Relaxed structures from a DFT study of these cases:
- MoO2Cl2 adsorbed on a full inhibitor layer of CF3COOH (bound by CF3COOH + NH2* → C2O2F3* + NH3; 3.4 per nm²) on amorphous Si3N4 with 4.3 NH2 and 4.3 NH per nm²
- the reaction N-H* + MoO2Cl2 → N-MoO2Cl* + HCl at a full inhibitor layer of CF3COOH (bound by CF3COOH + NH2* → C2O2F3* + NH3; 3.4 per nm²) on amorphous Si3N4 with 4.3 NH2 and 4.3 NH per nm²
- the reaction [C2F3O2]* + MoO2Cl2 → Cl* + [C2F3O2]MoO2Cl at a full inhibitor layer of CF3COOH (bound by CF3COOH + NH2* → C2O2F3* + NH3; 3.4 per nm²) on amorphous Si3N4 with 4.3 NH2 and 4.3 NH per nm²
- MoO2Cl2 adsorbed on a full inhibitor layer of CF3COOH (bound by CF3COOH + NH2* → C2O2F3* + NH3; 3.4 per nm²), less one molecule per cell, on amorphous Si3N4 with 4.3 NH2 and 4.3 NH per nm²
- the reaction N-H* + MoO2Cl2 → N-MoO2Cl* + HCl at a full inhibitor layer of CF3COOH (bound by CF3COOH + NH2* → C2O2F3* + NH3; 3.4 per nm²), less one molecule per cell, on amorphous Si3N4 with 4.3 NH2 and 4.3 NH per nm²
- the reaction [C2F3O2]* + MoO2Cl2 → Cl* + [C2F3O2]MoO2Cl at a full inhibitor layer of CF3COOH (bound by CF3COOH + NH2* → C2O2F3* + NH3; 3.4 per nm²), less one molecule per cell, on amorphous Si3N4 with 4.3 NH2 and 4.3 NH per nm²

They can include metastable forms and reference structures, such as a clean host or a free molecule. Learned potentials proposed many of the starting structures, and made any amorphous part.

A slab (C6F9H22N43O6Si31), relaxed in r2SCAN+rVV10 with the first 39 atoms held:
117
Lattice="10.7284 0 0 0.5929 10.8538 0 0 0 25" pbc="T T F"
H 2.188 4.547 6
H 5.754 2.33 6.18
H 10.494 4.261 6.169
H 3.997 7.335 6.398
H 6.981 8.052 6.418
H 3.483 2.948 6.589
H 6.258 10.457 6.727
H 5.228 4.859 6.786
Si 1.007 4.577 6.898
H 1.956 8.568 7.009
H 10.335 1.802 7.179
N 3.734 6.919 7.282
Si 5.192 1.868 7.478
N 3.711 2.662 7.536
N 8.811 6.255 7.483
H 2.967 10.382 7.474
N 5.474 0.144 7.553
H 8.732 0.884 7.606
H 11.187 8.916 7.608
N 0.959 6.191 7.706
Si 7.428 7.49 7.714
N 8.138 0.096 7.828
Si 4.791 5.75 7.882
Si 2.231 7.385 7.867
N 10.335 8.554 8.019
N 1.193 3.546 8.275
Si 10.277 6.88 8.401
N 3.258 10.443 8.433
Si 10.619 2.415 8.501
N 6.178 6.616 8.522
Si 6.697 0.455 8.707
N 6.376 2.136 8.839
Si 2.889 3.427 8.774
Si 9.291 9.658 8.783
Si 8.696 4.95 8.914
N 7.897 8.588 8.904
N 9.094 3.269 8.985
N 3.942 4.813 9.137
N 2.371 7.853 9.543
Si 2.26 0.796 9.614
N 0.539 1.136 9.561
Si 3.482 9.263 9.636
Si 7.497 3.028 9.846
N 9.801 5.958 9.787
N 7.274 4.741 9.892
N 3.079 2.261 9.994
N 4.978 8.639 10.028
Si 6.638 8.92 10.036
Si 6.42 6.196 10.211
N 7.102 10.531 10.345
N 9.643 10.513 10.315
Si 3.931 5.095 10.826
N 3.416 10.564 10.81
Si 10.525 0.254 10.895
Si 1.955 7.079 11.103
N 7.049 7.581 11.077
N 5.011 6.292 11.243
N 2.301 5.346 11.274
N 7.792 2.465 11.465
Si 10.032 5.754 11.453
Si 8.42 10.337 11.515
Si 3.679 2.444 11.61
N 4.654 3.791 11.596
Si 4.685 7.942 11.634
N 0.962 9.673 11.616
N 11.1 7.061 11.741
N 10.522 4.114 11.816
N 3.025 7.991 12.149
N 4.743 1.257 12.23
N 10.493 1.359 12.261
Si 9.423 2.767 12.293
Si 1.445 4.221 12.288
Si 4.374 10.704 12.26
Si 10.634 8.571 12.442
N 8.953 8.856 12.369
H 5.019 4.052 12.508
N 8.739 6.029 12.54
Si 7.942 7.501 12.491
Si 6.456 1.773 12.575
N 2.224 2.7 12.558
N 5.266 9.271 12.61
N 7.384 0.377 12.891
Si 2.128 9.357 12.862
Si 1.282 1.384 13.179
H 8.491 5.299 13.202
N 2.929 10.834 13.318
H 5.511 9.142 13.583
H 8.065 10.779 13.788
N 6.199 2.799 13.895
N 9.036 3.25 13.889
O 1.347 4.93 13.854
O 7.04 7.63 13.932
N 0.856 8.793 13.873
H 6.779 3.58 14.153
O 3.561 5.198 14.234
H 5.317 2.792 14.382
H 9.747 3.762 14.394
H 8.523 2.641 14.509
C 2.402 5.299 14.546
H 0.895 8.228 14.704
O 0.93 1.867 14.756
O 6.932 5.543 14.808
C 6.726 6.722 14.841
O 9.936 0.533 15.39
C 10.747 1.388 15.591
F 5.166 8.327 15.669
C 2.021 5.918 15.912
F 0.708 6.143 16.035
F 2.652 7.092 16.062
C 6.062 7.401 16.061
F 10.543 3.454 16.726
F 5.45 6.514 16.828
F 7.004 8.024 16.782
C 10.838 2.152 16.931
F 2.406 5.105 16.897
F 1.342 2.085 17.444
F 9.98 1.667 17.816

A slab (C6Cl2F9H22MoN43O8Si31), relaxed in r2SCAN+rVV10 with the first 39 atoms held:
122
Lattice="10.7284 0 0 0.5929 10.8538 0 0 0 25" pbc="T T F"
H 2.188 4.547 6
H 5.754 2.33 6.18
H 10.494 4.261 6.169
H 3.997 7.335 6.398
H 6.981 8.052 6.418
H 3.483 2.948 6.589
H 6.258 10.457 6.727
H 5.228 4.859 6.786
Si 1.007 4.577 6.898
H 1.956 8.568 7.009
H 10.335 1.802 7.179
N 3.734 6.919 7.282
Si 5.192 1.868 7.478
N 3.711 2.662 7.536
N 8.811 6.255 7.483
H 2.967 10.382 7.474
N 5.474 0.144 7.553
H 8.732 0.884 7.606
H 11.187 8.916 7.608
N 0.959 6.191 7.706
Si 7.428 7.49 7.714
N 8.138 0.096 7.828
Si 4.791 5.75 7.882
Si 2.231 7.385 7.867
N 10.335 8.554 8.019
N 1.193 3.546 8.275
Si 10.277 6.88 8.401
N 3.258 10.443 8.433
Si 10.619 2.415 8.501
N 6.178 6.616 8.522
Si 6.697 0.455 8.707
N 6.376 2.136 8.839
Si 2.889 3.427 8.774
Si 9.291 9.658 8.783
Si 8.696 4.95 8.914
N 7.897 8.588 8.904
N 9.094 3.269 8.985
N 3.942 4.813 9.137
N 2.371 7.853 9.543
Si 2.255 0.794 9.618
N 0.536 1.142 9.576
Si 3.475 9.265 9.646
N 9.795 5.957 9.784
Si 7.498 3.026 9.85
N 7.275 4.742 9.893
N 3.098 2.246 9.973
N 4.975 8.649 10.033
Si 6.637 8.924 10.036
Si 6.421 6.196 10.212
N 7.104 10.533 10.346
N 9.647 10.506 10.322
Si 3.943 5.083 10.823
N 3.39 10.565 10.838
Si 10.519 0.26 10.912
Si 1.965 7.058 11.086
N 7.032 7.591 11.088
N 5.014 6.285 11.242
N 2.309 5.334 11.255
Si 10.025 5.747 11.447
N 7.798 2.462 11.465
Si 8.419 10.327 11.521
Si 3.694 2.435 11.584
N 4.673 3.776 11.573
Si 4.702 7.936 11.636
N 11.107 7.045 11.712
N 0.949 9.684 11.654
N 10.518 4.115 11.817
N 3.03 7.974 12.126
N 4.738 1.25 12.233
N 10.487 1.361 12.29
Si 9.417 2.772 12.305
Si 1.45 4.221 12.27
Si 4.372 10.7 12.283
Si 10.63 8.539 12.419
N 8.956 8.842 12.366
N 2.22 2.69 12.489
H 5.057 4.014 12.486
N 8.738 6.03 12.538
Si 7.929 7.497 12.505
Si 6.458 1.766 12.586
N 5.252 9.267 12.627
N 7.36 0.352 12.893
Si 2.132 9.306 12.857
Si 1.282 1.419 13.188
H 8.491 5.309 13.211
N 2.889 10.813 13.373
H 5.551 9.145 13.586
O 1.396 4.911 13.842
H 8.162 10.835 13.81
N 6.209 2.835 13.863
N 9.031 3.229 13.908
O 7.013 7.594 13.933
N 0.873 8.659 13.867
H 6.875 3.531 14.161
O 3.603 4.783 14.314
H 5.349 2.847 14.388
H 9.764 3.736 14.387
H 1.05 7.843 14.441
H 8.675 2.518 14.537
C 2.453 4.933 14.633
O 7.108 5.54 14.878
C 6.884 6.716 14.918
Cl 1.017 2.083 15.141
O 3.533 8.735 15.145
O 9.446 0.086 15.29
F 9.141 8.366 15.563
Cl 4.228 0.789 15.766
C 10.701 10.124 15.868
C 2.084 5.227 16.107
Mo 3.148 10.107 16.052
C 6.382 7.351 16.24
F 6.279 8.684 16.164
O 1.236 10.232 16.239
F 0.787 5.032 16.365
F 2.372 6.511 16.376
F 5.186 6.846 16.546
C 10.011 8.869 16.455
F 10.863 7.903 16.79
F 2.801 4.457 16.92
F 7.23 7.049 17.224
F 9.325 9.227 17.545
O 3.514 9.679 17.626

A slab (C4ClF6H22N43O4Si31), relaxed in r2SCAN+rVV10 with the first 39 atoms held:
111
Lattice="10.7284 0 0 0.5929 10.8538 0 0 0 25" pbc="T T F"
H 2.188 4.547 6
H 5.754 2.33 6.18
H 10.494 4.261 6.169
H 3.997 7.335 6.398
H 6.981 8.052 6.418
H 3.483 2.948 6.589
H 6.258 10.457 6.727
H 5.228 4.859 6.786
Si 1.007 4.577 6.898
H 1.956 8.568 7.009
H 10.335 1.802 7.179
N 3.734 6.919 7.282
Si 5.192 1.868 7.478
N 3.711 2.662 7.536
N 8.811 6.255 7.483
H 2.967 10.382 7.474
N 5.474 0.144 7.553
H 8.732 0.884 7.606
H 11.187 8.916 7.608
N 0.959 6.191 7.706
Si 7.428 7.49 7.714
N 8.138 0.096 7.828
Si 4.791 5.75 7.882
Si 2.231 7.385 7.867
N 10.335 8.554 8.019
N 1.193 3.546 8.275
Si 10.277 6.88 8.401
N 3.258 10.443 8.433
Si 10.619 2.415 8.501
N 6.178 6.616 8.522
Si 6.697 0.455 8.707
N 6.376 2.136 8.839
Si 2.889 3.427 8.774
Si 9.291 9.658 8.783
Si 8.696 4.95 8.914
N 7.897 8.588 8.904
N 9.094 3.269 8.985
N 3.942 4.813 9.137
N 2.371 7.853 9.543
Si 2.257 0.796 9.613
N 0.536 1.139 9.565
Si 3.482 9.263 9.633
Si 7.498 3.026 9.846
N 9.8 5.96 9.789
N 7.274 4.739 9.894
N 3.077 2.261 9.994
N 4.977 8.637 10.028
Si 6.638 8.916 10.036
Si 6.42 6.195 10.212
N 7.1 10.528 10.342
N 9.643 10.519 10.319
Si 3.93 5.096 10.825
N 3.415 10.562 10.804
Si 10.526 0.262 10.906
Si 1.952 7.08 11.104
N 7.056 7.577 11.071
N 5.012 6.292 11.246
N 2.299 5.348 11.27
N 7.794 2.457 11.462
Si 10.029 5.755 11.456
Si 8.417 10.343 11.512
Si 3.677 2.444 11.609
N 4.653 3.791 11.593
Si 4.678 7.942 11.634
N 0.96 9.676 11.616
N 11.099 7.063 11.748
N 10.519 4.115 11.819
N 4.743 1.257 12.225
N 3.02 7.99 12.154
Si 4.376 10.703 12.249
N 10.5 1.361 12.279
Si 9.422 2.765 12.298
Si 1.444 4.222 12.283
Si 10.63 8.576 12.443
N 8.946 8.86 12.374
H 5.023 4.05 12.504
N 8.736 6.03 12.544
Si 7.937 7.499 12.491
Si 6.452 1.776 12.572
N 2.224 2.703 12.558
N 5.272 9.271 12.602
N 7.39 0.387 12.895
Si 2.127 9.362 12.862
Si 1.293 1.387 13.219
H 8.508 5.304 13.22
N 2.943 10.828 13.309
H 5.464 9.134 13.586
H 7.93 10.71 13.752
N 6.189 2.801 13.892
N 9.007 3.255 13.888
O 1.357 4.919 13.854
O 7.019 7.626 13.923
N 0.846 8.812 13.881
H 6.79 3.56 14.168
O 3.571 5.191 14.223
H 5.298 2.815 14.362
H 9.778 3.661 14.403
H 8.545 2.585 14.488
C 2.417 5.216 14.569
H 0.921 8.205 14.682
O 6.933 5.545 14.819
C 6.675 6.714 14.817
Cl 0.85 1.819 15.184
F 4.879 8.137 15.475
C 2.049 5.656 16.006
C 5.877 7.376 15.965
F 2.31 6.971 16.143
F 0.761 5.462 16.297
F 6.689 8.181 16.669
F 5.361 6.47 16.775
F 2.788 4.993 16.893

A molecule (C2ClF3MoO4), relaxed in r2SCAN+rVV10:
11
C2ClF3MoO4
O 0.86 -0.074 -0.832
C -0.172 -0.847 -1.192
O -0.225 -1.473 -2.201
C -1.31 -0.873 -0.145
F -2.478 -1.135 -0.698
F -1.047 -1.789 0.79
F -1.392 0.334 0.475
Mo 1.34 1.086 0.627
O 2.996 1.297 0.517
O 1.059 0.36 2.11
Cl 0.37 3.113 0.549

A molecule (C2ClF3MoO4), relaxed in r2SCAN+rVV10:
11
C2ClF3MoO4
O 0.701 -0.607 0.647
C -0.169 -0.462 -0.248
O -0.542 0.7 -0.565
C -0.809 -1.686 -0.925
F -1.029 -1.439 -2.214
F -0.028 -2.753 -0.81
F -1.98 -1.937 -0.328
Mo 0.819 1.547 0.923
O 2.477 1.606 0.699
O 0.518 1.475 2.569
Cl 0.04 3.556 0.251
